Computed properties of LiAgIn2Se2S2 (C2)

This crystal was built from LiAgGa2S4 (I-4; itself a constructed crystal) by replacing Ga by In, then replacing 50% of the S by Se in an ordered pattern.

How was it computed?
The geometry is from HSE06 (our DFT code, 420 eV cutoff) under symmetry constraints. Values from r2SCAN (our DFT code) and the machine-learned potential MACE-MPA-0+D3(BJ) follow a separate relaxation.

Computing times, on virtual CPUs of a shared AMD EPYC server
Method | k-points | One run
HSE06 (our DFT code) | 4×4×4 | 1.8 min on 2 CPUs
r2SCAN (our DFT code) | 6×6×6 | 2.9 min on 1 CPU
LAK (VASP) | 6×6×6 | not given
HLE17 (VASP) | 6×6×6 | not given
HSE12s (our DFT code) | 3×3×3 | 1.7 min on 1 CPU
MACE-MPA-0+D3(BJ) | n/a | under 1 s on 1 CPU
One run is the wall time to compute the 8-atom cell from scratch, at fixed geometry with those k-points, plus any analysis of its bands, orbitals and charges, which differs between methods. Semilocal runs correct the energies, forces and stresses of HSE06 (our DFT code) and HSE12s (our DFT code) for a coarse k-mesh, and a single run's time leaves them out.

The formation energy's elemental references include the S8 molecule.

What does the calculation predict?
Method | Band gap (eV) | Formation energy (eV/atom) | Volume per atom (Å³) | Bulk modulus (GPa)
HSE06 | 2.06 | −0.798 | 25.47 | n/a
r2SCAN | 1.50 | −0.831 | 25.36 | n/a
MACE-MPA-0+D3(BJ) | n/a | −0.694 | 24.83 | 45

In HSE06 the gap is direct. LDA in the program VASP disagrees on the band gap, giving 0.92 eV. PBEsol in our DFT code disagrees on the band gap, giving 0.96 eV.

What is known of its stability?
At 0 K, HSE06 finds no imaginary vibration at the zone centre. Its HSE06 energy of mixing from LiAgIn2S4 and LiAgIn2Se4 in the I-4 structure is +4 meV/atom.

Where are the atoms?
data_LiAgIn2Se2S2
_symmetry_space_group_name_H-M 'C2'
_symmetry_Int_Tables_number 5
_cell_length_a 8.401
_cell_length_b 11.525
_cell_length_c 5.88
_cell_angle_alpha 90
_cell_angle_beta 134.28
_cell_angle_gamma 90
loop_
_atom_site_label
_atom_site_fract_x
_atom_site_fract_y
_atom_site_fract_z
Li1 0 0.0151 0
Se1 0.2586 0.3789 0.0015
S1 0.2647 0.1208 0.5069
In1 0 0.5014 0
In2 0 0.7483 0.5
Ag1 0 0.2357 0.5